Relaxed structures from a DFT study of interstitial C at the (011) twin boundary in MnP-type NiSi

They can include metastable forms and reference structures, such as a clean host or a free molecule. Learned potentials proposed many of the starting structures, and made any amorphous part.

A periodic cell (CNi80Si80), relaxed in r2SCAN with the first 24 atoms held:
161
Lattice="5.111 6.4961 0 -5.111 6.4961 0 0 0 28.746" pbc="T T T"
Ni 1.278 2.086 0
Ni -1.278 2.733 0
Ni -1.278 5.334 0
Ni 3.833 5.334 0
Ni -3.833 5.981 0
Ni 1.278 5.981 0
Ni 1.278 8.582 0
Ni -1.278 9.229 0
Si -0.401 0.762 0.951
Si 0.401 4.01 0.951
Si -0.401 7.258 0.951
Si 0.401 10.507 0.951
Si -2.846 5.54 1.96
Si 2.265 5.54 1.96
Si -2.265 8.788 1.96
Si 2.846 8.788 1.96
Si -0.291 2.292 26.787
Si 0.291 5.54 26.787
Si -0.291 8.788 26.787
Si 0.291 12.036 26.787
Si -2.956 4.011 27.796
Si 2.155 4.01 27.796
Si -2.155 7.258 27.796
Si 2.956 7.258 27.796
Ni -1.218 4.212 2.672
Ni -3.895 7.462 2.676
Ni 1.216 7.461 2.676
Ni -1.22 10.708 2.675
Ni 1.312 3.664 3.065
Ni -1.319 6.911 3.066
Ni 3.792 6.911 3.058
Ni 1.315 10.162 3.065
Si -0.351 2.343 3.83
Si 0.343 5.594 3.828
Si -0.348 8.842 3.827
Si 0.34 12.09 3.824
Si -2.183 3.992 4.773
Si 2.918 3.986 4.774
Si -2.934 7.237 4.778
Si 2.188 7.241 4.775
Ni 1.227 2.695 5.569
Ni -1.249 5.936 5.565
Ni 3.865 5.935 5.564
Ni 1.242 9.196 5.566
Ni -1.322 2.112 5.911
Ni -3.806 5.348 5.898
Ni 1.313 5.351 5.904
Ni -1.328 8.6 5.897
Si 0.345 0.802 6.674
Si -0.371 4.057 6.702
Si 0.364 7.309 6.656
Si -0.377 10.54 6.673
Si -2.223 5.684 7.636
Si 2.929 5.675 7.643
Si -2.945 8.918 7.639
Si 2.202 8.939 7.643
Ni 1.256 4.366 8.419
Ni 3.867 7.629 8.436
Ni -1.246 7.654 8.37
Ni 1.209 10.856 8.405
Ni -3.832 7.041 8.746
Ni 1.346 7.057 8.723
Ni -1.321 3.794 8.782
Ni -1.329 10.267 8.759
Si -0.329 5.777 9.393
Si 0.372 2.491 9.61
Si 0.343 8.959 9.575
Si -0.403 12.222 9.553
Si -2.278 7.397 10.448
Si -2.993 4.05 10.49
Si 2.212 4.106 10.526
Si 2.889 7.38 10.517
Ni -3.937 6.043 11.248
Ni -1.242 2.796 11.303
Ni -1.38 5.45 11.256
Ni 1.253 6.037 11.261
Ni -1.267 9.232 11.339
Ni 3.755 5.496 11.676
Ni 1.298 8.72 11.711
Ni 1.323 2.297 11.752
Si -0.321 0.936 12.391
Si -0.32 7.274 12.406
Si 0.271 10.65 12.405
Si 0.072 4.284 12.537
C -1.263 5.63 13.177
Si -3.083 5.711 13.366
Si 2.127 5.708 13.405
Si -2.149 8.959 13.461
Si 2.977 8.978 13.459
Ni 1.29 3.74 14.378
Ni 3.834 6.984 14.37
Ni -3.825 7.617 14.374
Ni 1.313 7.63 14.431
Ni 1.283 10.252 14.375
Ni -1.274 10.882 14.389
Ni -1.24 7.046 14.491
Ni -1.265 4.344 14.694
Si -0.355 2.395 15.383
Si 0.473 5.718 15.442
Si -0.372 8.984 15.382
Si 0.396 12.209 15.362
Si 2.294 4.146 16.356
Si -2.882 4.178 16.399
Si -2.237 7.434 16.416
Si 2.851 7.407 16.355
Ni 1.234 2.241 17.13
Ni -1.206 5.491 17.122
Ni 3.901 5.494 17.118
Ni 1.235 8.741 17.128
Ni -1.306 2.801 17.476
Ni 1.35 6.043 17.524
Ni -3.795 6.056 17.482
Ni -1.298 9.304 17.504
Si -0.348 0.873 18.252
Si 0.366 4.11 18.256
Si -0.334 7.36 18.261
Si 0.363 10.622 18.266
Si -2.185 5.731 19.203
Si 2.948 5.733 19.218
Si -2.912 8.982 19.221
Si 2.202 8.978 19.209
Ni -1.232 3.785 19.995
Ni -3.862 7.033 19.998
Ni 1.254 7.03 20.005
Ni -1.226 10.276 20.004
Ni 1.327 4.374 20.335
Ni -1.307 7.618 20.335
Ni 3.805 7.623 20.334
Ni 1.327 10.865 20.343
Si 0.371 2.427 21.106
Si -0.358 5.671 21.102
Si 0.375 8.915 21.11
Si -0.353 12.171 21.11
Si -2.182 4.047 22.074
Si 2.925 4.047 22.074
Si -2.913 7.297 22.073
Si 2.204 7.296 22.076
Ni -1.229 2.1 22.845
Ni -3.866 5.348 22.842
Ni 1.245 5.35 22.84
Ni -1.232 8.596 22.841
Ni 1.319 2.688 23.182
Ni -1.309 5.935 23.178
Ni 3.803 5.933 23.185
Ni 1.323 9.184 23.183
Si 0.375 0.738 23.973
Si -0.364 3.987 23.973
Si 0.374 7.234 23.971
Si -0.363 10.479 23.972
Si -2.898 5.591 24.919
Si 2.211 5.591 24.92
Si -2.206 8.839 24.919
Si 2.906 8.839 24.921
Ni 1.242 3.662 25.684
Ni -1.237 6.91 25.683
Ni 3.874 6.91 25.684
Ni 1.243 10.158 25.685
Ni -1.336 4.212 26.073
Ni -3.771 7.46 26.073
Ni 1.339 7.46 26.071
Ni -1.336 10.708 26.068

A periodic cell (CNi80Si80), relaxed in r2SCAN with the first 24 atoms held:
161
Lattice="5.111 6.4961 0 -5.111 6.4961 0 0 0 28.746" pbc="T T T"
Ni 1.278 2.086 0
Ni -1.278 2.733 0
Ni -1.278 5.334 0
Ni 3.833 5.334 0
Ni -3.833 5.981 0
Ni 1.278 5.981 0
Ni 1.278 8.582 0
Ni -1.278 9.229 0
Si -0.401 0.762 0.951
Si 0.401 4.01 0.951
Si -0.401 7.258 0.951
Si 0.401 10.507 0.951
Si -2.846 5.54 1.96
Si 2.265 5.54 1.96
Si -2.265 8.788 1.96
Si 2.846 8.788 1.96
Si -0.291 2.292 26.787
Si 0.291 5.54 26.787
Si -0.291 8.788 26.787
Si 0.291 12.036 26.787
Si -2.956 4.011 27.796
Si 2.155 4.01 27.796
Si -2.155 7.258 27.796
Si 2.956 7.258 27.796
Ni -1.217 4.206 2.679
Ni -3.893 7.457 2.677
Ni 1.22 7.457 2.679
Ni -1.22 10.701 2.676
Ni 1.316 3.656 3.066
Ni -1.315 6.905 3.062
Ni 3.793 6.906 3.064
Ni 1.316 10.155 3.067
Si -0.34 2.333 3.831
Si 0.348 5.586 3.828
Si -0.344 8.83 3.831
Si 0.34 12.081 3.82
Si -2.178 3.955 4.778
Si 2.919 3.963 4.775
Si -2.927 7.205 4.776
Si 2.187 7.215 4.78
Ni 1.248 2.654 5.586
Ni -1.24 5.908 5.562
Ni 3.87 5.91 5.572
Ni 1.24 9.163 5.574
Ni -1.304 2.062 5.905
Ni -3.8 5.313 5.884
Ni 1.321 5.325 5.907
Ni -1.325 8.559 5.906
Si 0.379 0.758 6.697
Si -0.357 4.017 6.662
Si 0.349 7.267 6.674
Si -0.395 10.513 6.651
Si -2.19 5.627 7.631
Si 2.202 8.845 7.631
Si 2.925 5.627 7.657
Si -2.915 8.857 7.665
Ni 1.212 10.8 8.31
Ni 1.242 4.316 8.419
Ni 3.889 7.573 8.417
Ni -1.243 7.559 8.483
Ni -1.295 3.734 8.732
Ni 1.304 6.974 8.735
Ni -3.759 6.964 8.782
Ni -1.321 10.222 8.751
Si -0.358 5.664 9.524
Si -0.353 12.169 9.539
Si 0.394 2.429 9.575
Si 0.361 8.913 9.571
Si -2.955 3.999 10.298
Si 2.216 4.078 10.498
Si 2.895 7.3 10.467
Si -2.19 7.267 10.603
Ni -1.215 2.641 11.188
Ni -3.945 6.048 11.291
Ni 1.299 6.019 11.292
Ni -1.242 9.247 11.296
C -0.739 5.875 11.401
Ni 3.756 5.449 11.636
Ni 1.321 2.302 11.733
Ni 1.352 8.788 11.71
Ni -2.174 4.589 12.233
Si -0.323 0.901 12.4
Si 0.075 4.247 12.37
Si 0.287 10.691 12.396
Si -0.289 7.435 12.455
Si 2.18 5.801 13.413
Si -2.164 9.036 13.441
Si 3.01 9.033 13.433
Si -2.995 5.982 13.633
Ni 1.24 3.865 14.3
Ni 1.284 7.731 14.34
Ni -1.269 10.974 14.345
Ni 3.819 7.112 14.404
Ni 1.3 10.356 14.35
Ni -1.255 7.155 14.457
Ni -3.863 7.808 14.503
Ni -1.297 4.501 14.578
Si 0.414 5.82 15.333
Si -0.421 2.572 15.394
Si -0.37 9.085 15.359
Si 0.352 12.314 15.368
Si 2.258 4.239 16.298
Si -2.877 4.265 16.375
Si -2.241 7.535 16.409
Si 2.832 7.506 16.369
Ni 1.209 2.332 17.102
Ni -1.219 5.582 17.086
Ni 3.87 5.573 17.103
Ni 1.215 8.84 17.119
Ni -1.329 2.891 17.492
Ni -3.806 6.139 17.471
Ni 1.313 6.122 17.459
Ni -1.318 9.407 17.479
Si -0.364 0.951 18.247
Si 0.35 4.199 18.239
Si -0.348 7.453 18.243
Si 0.349 10.709 18.253
Si -2.19 5.792 19.182
Si 2.916 5.794 19.194
Si -2.927 9.042 19.194
Si 2.181 9.047 19.208
Ni -1.242 3.846 19.987
Ni -3.874 7.089 19.982
Ni 1.234 7.091 19.987
Ni -1.244 10.341 19.984
Ni 1.314 4.43 20.321
Ni -1.32 7.673 20.324
Ni 3.789 7.677 20.327
Ni 1.314 10.928 20.333
Si 0.362 2.48 21.096
Si -0.369 5.725 21.096
Si 0.357 8.977 21.101
Si -0.37 12.225 21.1
Si -2.193 4.081 22.064
Si 2.915 4.08 22.06
Si -2.922 7.328 22.061
Si 2.19 7.329 22.064
Ni -1.239 2.131 22.835
Ni -3.875 5.381 22.835
Ni 1.236 5.381 22.833
Ni -1.241 8.627 22.834
Ni 1.313 2.715 23.175
Ni -1.317 5.965 23.175
Ni 3.794 5.963 23.177
Ni 1.313 9.213 23.177
Si 0.368 0.765 23.969
Si -0.37 4.013 23.968
Si 0.368 7.262 23.969
Si -0.372 10.508 23.968
Si -2.904 5.599 24.914
Si 2.207 5.599 24.914
Si -2.21 8.847 24.914
Si 2.903 8.847 24.914
Ni 1.238 3.669 25.683
Ni -1.24 6.916 25.683
Ni 3.872 6.916 25.682
Ni 1.239 10.165 25.682
Ni -1.338 4.216 26.069
Ni -3.773 7.464 26.07
Ni 1.338 7.464 26.07
Ni -1.339 10.712 26.07

A periodic cell (CNi80Si80), relaxed in r2SCAN with the first 24 atoms held:
161
Lattice="5.111 6.4961 0 -5.111 6.4961 0 0 0 28.746" pbc="T T T"
Ni 1.278 2.086 0
Ni -1.278 2.733 0
Ni -1.278 5.334 0
Ni 3.833 5.334 0
Ni -3.833 5.981 0
Ni 1.278 5.981 0
Ni 1.278 8.582 0
Ni -1.278 9.229 0
Si -0.401 0.762 0.951
Si 0.401 4.01 0.951
Si -0.401 7.258 0.951
Si 0.401 10.507 0.951
Si -2.846 5.54 1.96
Si 2.265 5.54 1.96
Si -2.265 8.788 1.96
Si 2.846 8.788 1.96
Si -0.291 2.292 26.787
Si 0.291 5.54 26.787
Si -0.291 8.788 26.787
Si 0.291 12.036 26.787
Si -2.956 4.011 27.796
Si 2.155 4.01 27.796
Si -2.155 7.258 27.796
Si 2.956 7.258 27.796
Ni -1.219 4.209 2.677
Ni -3.894 7.458 2.675
Ni 1.217 7.459 2.672
Ni -1.217 10.707 2.674
Ni 1.317 3.663 3.066
Ni -1.318 6.91 3.062
Ni 3.794 6.91 3.067
Ni 1.315 10.157 3.064
Si -0.342 2.341 3.825
Si 0.343 5.591 3.82
Si -0.345 8.836 3.824
Si 0.345 12.086 3.826
Si -2.189 3.971 4.774
Si 2.932 3.975 4.773
Si -2.927 7.224 4.774
Si 2.178 7.222 4.775
Ni 1.246 2.682 5.572
Ni -1.243 5.924 5.563
Ni 3.867 5.922 5.565
Ni 1.233 9.174 5.572
Ni -1.32 2.08 5.891
Ni -3.795 5.333 5.901
Ni 1.31 5.333 5.889
Ni -1.315 8.584 5.897
Si 0.372 0.791 6.664
Si -0.38 4.03 6.66
Si 0.361 7.28 6.676
Si -0.373 10.534 6.691
Si -2.183 5.653 7.638
Si 2.895 5.666 7.632
Si -2.897 8.909 7.644
Si 2.187 8.903 7.634
Ni 1.214 4.344 8.373
Ni -1.233 7.591 8.415
Ni 3.87 7.618 8.375
Ni 1.254 10.843 8.4
Ni -3.766 7.03 8.742
Ni -1.316 3.766 8.75
Ni 1.302 7.025 8.759
Ni -1.318 10.287 8.778
Si -0.33 12.244 9.441
Si 0.338 2.445 9.544
Si -0.353 5.707 9.574
Si 0.347 8.964 9.568
Si 2.102 4.061 10.446
Si -2.879 4.094 10.485
Si -2.204 7.343 10.514
Si 2.91 7.343 10.465
Ni -1.236 2.76 11.309
Ni -3.865 6.029 11.287
Ni 1.25 6.022 11.325
Ni -1.272 9.263 11.286
Ni 3.774 5.415 11.383
Ni 1.28 2.199 11.642
Ni 1.361 8.714 11.646
Ni -1.326 5.459 11.667
Si -0.347 0.822 12.402
Si -0.309 7.398 12.35
Si 0.459 10.672 12.369
Si 0.311 4.141 12.457
C -1.32 10.6 12.857
Si 2.403 5.518 13.367
Si -2.951 5.704 13.445
Si 2.979 8.933 13.424
Si -2.21 8.991 13.442
Ni 1.285 7.549 14.156
Ni -1.262 7.026 14.337
Ni -1.266 4.378 14.388
Ni 3.822 7.004 14.435
Ni -3.828 7.616 14.423
Ni 1.328 10.221 14.411
Ni 1.228 3.721 14.463
Ni -1.275 10.793 14.828
Si 0.399 5.732 15.326
Si -0.436 2.443 15.386
Si -0.24 8.815 15.387
Si 0.42 12.213 15.389
Si -2.253 7.408 16.337
Si -2.836 4.159 16.38
Si 2.175 4.209 16.447
Si 2.829 7.424 16.371
Ni 1.217 2.246 17.1
Ni -1.221 5.498 17.132
Ni 3.895 5.494 17.131
Ni 1.243 8.742 17.207
Ni -1.297 9.328 17.407
Ni -1.32 2.806 17.513
Ni -3.781 6.058 17.488
Ni 1.299 6.073 17.487
Si -0.374 7.393 18.242
Si -0.348 0.869 18.25
Si 0.346 4.127 18.268
Si 0.365 10.629 18.271
Si -2.185 5.748 19.212
Si 2.914 5.75 19.205
Si -2.901 8.99 19.175
Si 2.196 9.005 19.26
Ni -1.229 3.802 20.008
Ni -3.866 7.048 19.991
Ni 1.234 7.05 19.994
Ni -1.243 10.302 19.987
Ni 1.319 4.377 20.343
Ni -1.32 7.634 20.334
Ni 3.801 7.633 20.335
Ni 1.321 10.89 20.358
Si 0.372 2.43 21.103
Si -0.357 5.691 21.112
Si 0.352 8.939 21.11
Si -0.364 12.185 21.106
Si -2.186 4.057 22.082
Si 2.926 4.056 22.07
Si -2.914 7.3 22.071
Si 2.192 7.306 22.067
Ni -1.235 2.105 22.843
Ni -3.872 5.357 22.846
Ni 1.242 5.357 22.843
Ni -1.237 8.601 22.847
Ni 1.32 2.695 23.176
Ni -1.311 5.941 23.187
Ni 3.796 5.944 23.18
Ni 1.313 9.19 23.183
Si 0.373 0.745 23.97
Si -0.366 3.989 23.972
Si 0.373 7.24 23.975
Si -0.371 10.489 23.974
Si -2.902 5.594 24.922
Si 2.211 5.594 24.92
Si -2.209 8.841 24.92
Si 2.902 8.842 24.919
Ni 1.241 3.664 25.684
Ni -1.238 6.912 25.685
Ni 3.873 6.913 25.683
Ni 1.239 10.16 25.684
Ni -1.337 4.213 26.069
Ni -3.774 7.461 26.071
Ni 1.34 7.462 26.074
Ni -1.338 10.709 26.075

A periodic cell (CNi80Si80), relaxed in r2SCAN with the first 24 atoms held:
161
Lattice="5.111 6.4961 0 -5.111 6.4961 0 0 0 28.746" pbc="T T T"
Ni 1.278 2.086 0
Ni -1.278 2.733 0
Ni -1.278 5.334 0
Ni 3.833 5.334 0
Ni -3.833 5.981 0
Ni 1.278 5.981 0
Ni 1.278 8.582 0
Ni -1.278 9.229 0
Si -0.401 0.762 0.951
Si 0.401 4.01 0.951
Si -0.401 7.258 0.951
Si 0.401 10.507 0.951
Si -2.846 5.54 1.96
Si 2.265 5.54 1.96
Si -2.265 8.788 1.96
Si 2.846 8.788 1.96
Si -0.291 2.292 26.787
Si 0.291 5.54 26.787
Si -0.291 8.788 26.787
Si 0.291 12.036 26.787
Si -2.956 4.011 27.796
Si 2.155 4.01 27.796
Si -2.155 7.258 27.796
Si 2.956 7.258 27.796
Ni -1.213 4.21 2.672
Ni -3.895 7.46 2.68
Ni 1.222 7.458 2.68
Ni -1.219 10.711 2.674
Ni 1.318 3.665 3.07
Ni -1.317 6.908 3.065
Ni 3.798 6.91 3.066
Ni 1.316 10.159 3.056
Si -0.339 2.343 3.841
Si 0.349 5.592 3.839
Si -0.353 8.844 3.812
Si 0.345 12.084 3.834
Si -2.183 3.985 4.765
Si 2.926 3.995 4.782
Si -2.939 7.228 4.782
Si 2.208 7.237 4.78
Ni 1.236 9.202 5.53
Ni 1.249 2.681 5.595
Ni -1.253 5.926 5.561
Ni 3.885 5.931 5.593
Ni -1.302 2.105 5.926
Ni -3.799 5.345 5.913
Ni 1.329 5.351 5.919
Ni -1.335 8.598 5.884
Si 0.34 7.314 6.601
Si 0.357 0.793 6.736
Si -0.355 4.049 6.674
Si -0.369 10.529 6.699
Si -2.212 5.669 7.642
Si 2.171 8.888 7.601
Si 2.957 5.666 7.68
Si -2.882 8.897 7.667
Ni 1.272 4.334 8.42
Ni 1.239 10.837 8.426
Ni -1.211 7.61 8.468
Ni 3.859 7.608 8.536
Ni 1.322 7.013 8.579
Ni -1.355 3.688 8.722
Ni -3.76 7.037 8.8
Ni -1.291 10.28 8.817
Si -0.404 5.58 9.366
Si 0.403 2.497 9.588
Si 0.43 8.991 9.595
Si -0.308 12.228 9.575
Si -2.893 4.182 10.529
Si 2.21 4.163 10.546
Si 2.674 7.337 10.56
Si -2.166 7.405 10.558
Ni 0.418 6.953 10.806
Ni -1.274 2.725 11.231
Ni -3.836 6.13 11.332
Ni -1.203 9.321 11.324
C 1.972 5.767 11.515
Ni 1.363 2.361 11.725
Ni -1.4 5.53 11.697
Ni 3.943 5.625 11.663
Ni 1.354 8.956 11.823
Si -0.209 0.993 12.491
Si 0.286 10.772 12.494
Si -0.001 4.049 12.552
Si -0.282 7.593 12.708
Si 2.172 5.738 13.406
Si 2.979 8.978 13.443
Si -2.93 5.753 13.469
Si -2.143 9.009 13.477
Ni 1.288 3.802 14.334
Ni 3.828 7.02 14.393
Ni 1.289 7.643 14.445
Ni -3.827 7.678 14.447
Ni 1.29 10.251 14.394
Ni -1.287 4.398 14.507
Ni -1.306 6.997 14.518
Ni -1.285 10.92 14.472
Si -0.378 2.473 15.374
Si 0.415 5.72 15.364
Si -0.397 8.996 15.403
Si 0.402 12.232 15.353
Si -2.877 4.194 16.382
Si 2.245 4.174 16.362
Si 2.866 7.439 16.378
Si -2.272 7.466 16.438
Ni 1.2 2.264 17.14
Ni -1.226 5.522 17.081
Ni 3.886 5.506 17.095
Ni 1.223 8.756 17.105
Ni -1.319 2.83 17.471
Ni -3.81 6.065 17.485
Ni 1.318 6.065 17.473
Ni -1.324 9.33 17.508
Si 0.342 4.148 18.25
Si -0.369 0.885 18.253
Si -0.346 7.384 18.256
Si 0.348 10.632 18.259
Si -2.19 5.743 19.19
Si 2.921 5.739 19.195
Si -2.93 8.995 19.222
Si 2.192 8.989 19.199
Ni -1.243 3.797 19.988
Ni -3.875 7.04 19.991
Ni 1.241 7.041 19.992
Ni -1.242 10.29 19.997
Ni 1.313 4.385 20.33
Ni -1.319 7.625 20.334
Ni 3.789 7.623 20.334
Ni 1.318 10.876 20.331
Si 0.356 2.435 21.104
Si -0.366 5.68 21.101
Si 0.362 8.928 21.102
Si -0.365 12.174 21.103
Si -2.192 4.05 22.067
Si 2.916 4.051 22.07
Si -2.923 7.3 22.068
Si 2.189 7.299 22.07
Ni -1.24 2.102 22.841
Ni -3.873 5.351 22.838
Ni 1.236 5.352 22.839
Ni -1.24 8.598 22.84
Ni 1.312 2.689 23.178
Ni -1.316 5.938 23.175
Ni 3.796 5.938 23.178
Ni 1.314 9.187 23.177
Si 0.37 0.74 23.971
Si -0.37 3.988 23.97
Si 0.369 7.237 23.97
Si -0.37 10.483 23.969
Si -2.902 5.592 24.917
Si 2.208 5.592 24.917
Si -2.21 8.84 24.917
Si 2.901 8.84 24.918
Ni 1.239 3.663 25.683
Ni -1.239 6.911 25.682
Ni 3.871 6.911 25.683
Ni 1.239 10.159 25.683
Ni -1.338 4.212 26.069
Ni -3.773 7.46 26.071
Ni 1.337 7.46 26.07
Ni -1.338 10.709 26.068

A periodic cell (CNi80Si80), relaxed in r2SCAN with the first 24 atoms held:
161
Lattice="5.111 6.4961 0 -5.111 6.4961 0 0 0 28.746" pbc="T T T"
Ni 1.278 2.086 0
Ni -1.278 2.733 0
Ni -1.278 5.334 0
Ni 3.833 5.334 0
Ni -3.833 5.981 0
Ni 1.278 5.981 0
Ni 1.278 8.582 0
Ni -1.278 9.229 0
Si -0.401 0.762 0.951
Si 0.401 4.01 0.951
Si -0.401 7.258 0.951
Si 0.401 10.507 0.951
Si -2.846 5.54 1.96
Si 2.265 5.54 1.96
Si -2.265 8.788 1.96
Si 2.846 8.788 1.96
Si -0.291 2.292 26.787
Si 0.291 5.54 26.787
Si -0.291 8.788 26.787
Si 0.291 12.036 26.787
Si -2.956 4.011 27.796
Si 2.155 4.01 27.796
Si -2.155 7.258 27.796
Si 2.956 7.258 27.796
Ni -1.222 4.205 2.677
Ni -3.895 7.455 2.68
Ni 1.215 7.455 2.677
Ni -1.222 10.704 2.682
Ni 1.309 3.654 3.065
Ni -1.321 6.905 3.069
Ni 3.791 6.904 3.063
Ni 1.312 10.152 3.064
Si -0.353 2.333 3.832
Si 0.338 5.583 3.827
Si -0.351 8.832 3.827
Si 0.34 12.08 3.828
Si -2.196 3.962 4.777
Si 2.913 3.958 4.777
Si -2.938 7.206 4.781
Si 2.177 7.209 4.777
Ni 1.228 2.658 5.572
Ni -1.253 5.908 5.573
Ni 3.855 5.906 5.568
Ni 1.231 9.157 5.57
Ni -1.332 2.071 5.91
Ni -3.81 5.318 5.905
Ni 1.303 5.317 5.904
Ni -1.331 8.565 5.899
Si 0.342 0.765 6.681
Si -0.379 4.017 6.675
Si 0.35 7.266 6.676
Si -0.382 10.511 6.674
Si -2.212 5.624 7.646
Si 2.893 5.631 7.64
Si -2.938 8.864 7.643
Si 2.174 8.879 7.647
Ni 1.225 4.313 8.412
Ni -1.257 7.569 8.409
Ni 3.846 7.573 8.427
Ni 1.21 10.824 8.406
Ni -1.33 3.729 8.749
Ni -1.346 10.229 8.749
Ni -3.823 6.982 8.757
Ni 1.295 6.988 8.755
Si -0.371 5.674 9.52
Si 0.326 8.932 9.527
Si -0.417 12.177 9.533
Si 0.348 2.429 9.555
Si -2.947 4.03 10.475
Si 2.18 4.041 10.504
Si -2.204 7.28 10.494
Si 2.863 7.3 10.512
Ni -3.921 5.981 11.197
Ni -1.274 2.736 11.267
Ni 1.204 5.979 11.308
Ni -1.269 9.209 11.305
Ni 1.341 2.147 11.636
Ni -1.338 5.396 11.581
Ni 3.726 5.417 11.635
Ni 1.263 8.654 11.605
Si -0.358 0.845 12.347
Si 0.319 4.083 12.363
Si -0.353 7.31 12.426
Si 0.258 10.591 12.378
Si -2.974 5.582 13.19
Si 2.87 8.802 13.345
Si 2.1 5.669 13.434
Si -2.157 8.924 13.446
Ni -1.284 4.205 14.039
Ni -3.952 7.589 14.081
C -0.831 7.593 14.253
Ni -1.279 10.909 14.325
Ni 1.264 3.693 14.405
Ni 3.788 6.949 14.376
Ni 1.298 10.208 14.352
Ni 1.241 7.562 14.464
Ni -2.045 6.273 15.086
Si 0.462 12.243 15.24
Si -0.425 2.434 15.271
Si 0.198 5.645 15.318
Si -0.376 9.09 15.345
Si -2.631 4.207 16.221
Si 2.277 4.256 16.309
Si 2.885 7.49 16.35
Si -2.168 7.575 16.763
Ni 3.936 5.567 17.019
Ni 1.26 8.854 17.023
Ni 1.208 2.374 17.096
Ni -1.169 5.566 17.284
Ni -3.765 6.118 17.358
Ni 1.327 6.134 17.384
Ni -1.287 2.85 17.465
Ni -1.249 9.433 17.452
Si -0.308 0.923 18.197
Si 0.431 10.722 18.213
Si 0.39 4.204 18.253
Si -0.24 7.495 18.305
Si 2.941 5.795 19.133
Si -2.904 9.075 19.2
Si 2.205 9.054 19.162
Si -2.192 5.817 19.257
Ni -1.224 3.853 19.986
Ni -3.861 7.117 19.987
Ni 1.283 7.102 19.989
Ni -1.208 10.357 19.961
Ni 1.348 4.448 20.332
Ni 3.821 7.682 20.281
Ni 1.33 10.932 20.322
Ni -1.298 7.702 20.365
Si 0.372 2.501 21.093
Si -0.338 5.741 21.102
Si 0.39 8.99 21.104
Si -0.352 12.238 21.084
Si -2.178 4.095 22.059
Si 2.944 4.088 22.053
Si -2.911 7.345 22.074
Si 2.218 7.338 22.061
Ni -1.222 2.146 22.825
Ni -3.864 5.389 22.833
Ni 1.258 5.387 22.836
Ni -1.22 8.638 22.843
Ni 1.325 2.73 23.172
Ni -1.303 5.975 23.174
Ni 3.811 5.972 23.169
Ni 1.333 9.221 23.179
Si 0.377 0.777 23.969
Si -0.36 4.026 23.969
Si 0.385 7.267 23.968
Si -0.359 10.516 23.968
Si -2.896 5.603 24.913
Si 2.218 5.602 24.914
Si 2.911 8.85 24.911
Si -2.204 8.85 24.914
Ni 1.244 3.672 25.682
Ni -1.234 6.919 25.679
Ni 3.878 6.92 25.683
Ni 1.245 10.168 25.682
Ni -1.335 4.215 26.071
Ni -3.769 7.466 26.073
Ni 1.343 7.466 26.071
Ni -1.335 10.713 26.069
